Relaxed point defects in NbSc7N8 (Fm-3m)

Each is one defect in a periodic cell, named by the atoms that it adds and removes. Nearby atoms may have rearranged, and its site needn't be the most stable one. Unless it was free, the lattice is the bulk crystal's, which may come from another functional.

One N vacancy (N47Nb6Sc42), relaxed in r2SCAN:
95
Lattice="8.9447 -4.4724 4.4724 17.8895 0 0 13.4171 -4.4724 17.8895" pbc="T T T"
N 6.753 0 0
Sc 13.422 -0.001 0.001
N 15.678 -0.001 0.001
Nb 17.759 -0.002 0.002
Sc 4.475 -2.23 2.23
N 6.709 -2.236 2.236
Sc 8.946 -2.241 2.241
N 11.18 -2.243 2.243
Sc 13.419 -2.243 2.243
N 15.654 -2.236 2.236
Sc 17.891 -2.231 2.231
N 20.128 -2.228 2.228
Sc 13.536 -4.471 4.471
Nb 17.867 -4.47 4.47
N 20.089 -4.472 4.472
N 8.949 -2.295 4.472
N 17.895 -2.275 4.472
Sc 6.7 -2.225 4.473
Sc 11.186 -2.165 4.472
N 13.415 -2.209 4.473
Sc 15.66 -2.226 4.47
Sc 20.125 -2.245 4.476
N 22.358 -2.187 4.472
N 13.415 -4.473 6.737
Sc 15.661 -4.472 6.719
N 17.893 -4.473 6.669
Sc 20.124 -4.468 6.699
Sc 24.591 -4.474 6.719
N 26.838 -4.471 6.653
N 6.708 -2.233 6.711
Sc 8.948 -2.241 6.705
N 11.183 -2.244 6.7
Sc 13.417 -2.241 6.702
N 15.657 -2.234 6.711
Sc 17.888 -2.237 6.707
N 20.126 -2.238 6.706
Sc 22.365 -2.237 6.709
Sc 11.187 -4.473 6.778
N 22.356 -4.472 6.757
N 11.215 -4.471 8.931
N 15.615 -4.467 8.949
Sc 17.875 -4.462 8.948
N 20.164 -4.487 8.945
Nb 22.381 -4.469 8.938
N 24.563 -4.468 8.95
N 13.418 -2.282 8.944
N 22.366 -2.274 8.946
Sc 20.128 -2.243 8.944
Sc 24.599 -2.241 8.938
Nb 13.441 -4.472 8.955
Sc 26.822 -4.474 8.95
N 13.419 -4.473 11.141
N 22.364 -4.472 11.136
Sc 11.182 -4.474 11.174
Sc 15.656 -4.471 11.187
N 17.893 -4.473 11.219
Sc 20.126 -4.466 11.186
Sc 24.598 -4.479 11.177
N 26.835 -4.471 11.226
N 17.891 -6.664 13.417
Sc 20.126 -6.705 13.424
Sc 24.599 -6.701 13.418
N 26.836 -6.668 13.417
Sc 13.403 -4.475 13.407
N 15.692 -4.472 13.432
Nb 17.908 -4.466 13.414
N 20.091 -4.477 13.413
Sc 22.35 -4.478 13.418
N 24.633 -4.458 13.416
Nb 26.858 -4.482 13.417
N 29.032 -4.477 13.412
Sc 15.658 -4.472 15.582
N 17.887 -4.473 15.626
Sc 20.133 -4.47 15.643
N 26.83 -4.472 15.604
Sc 29.062 -4.473 15.642
Sc 17.89 -6.702 15.658
N 20.129 -6.711 15.651
Sc 22.361 -6.707 15.654
N 24.599 -6.706 15.655
Sc 26.837 -6.709 15.654
N 29.07 -6.711 15.65
Sc 31.31 -6.705 15.658
N 33.545 -6.7 15.661
N 13.421 -4.472 15.712
N 22.367 -4.472 15.693
Sc 24.597 -4.476 15.663
N 26.828 -6.757 17.889
Sc 33.548 -6.778 17.89
N 17.887 -6.737 17.89
Sc 20.134 -6.719 17.889
N 22.366 -6.669 17.891
Sc 24.597 -6.699 17.885
Sc 29.064 -6.719 17.892
N 31.31 -6.653 17.888
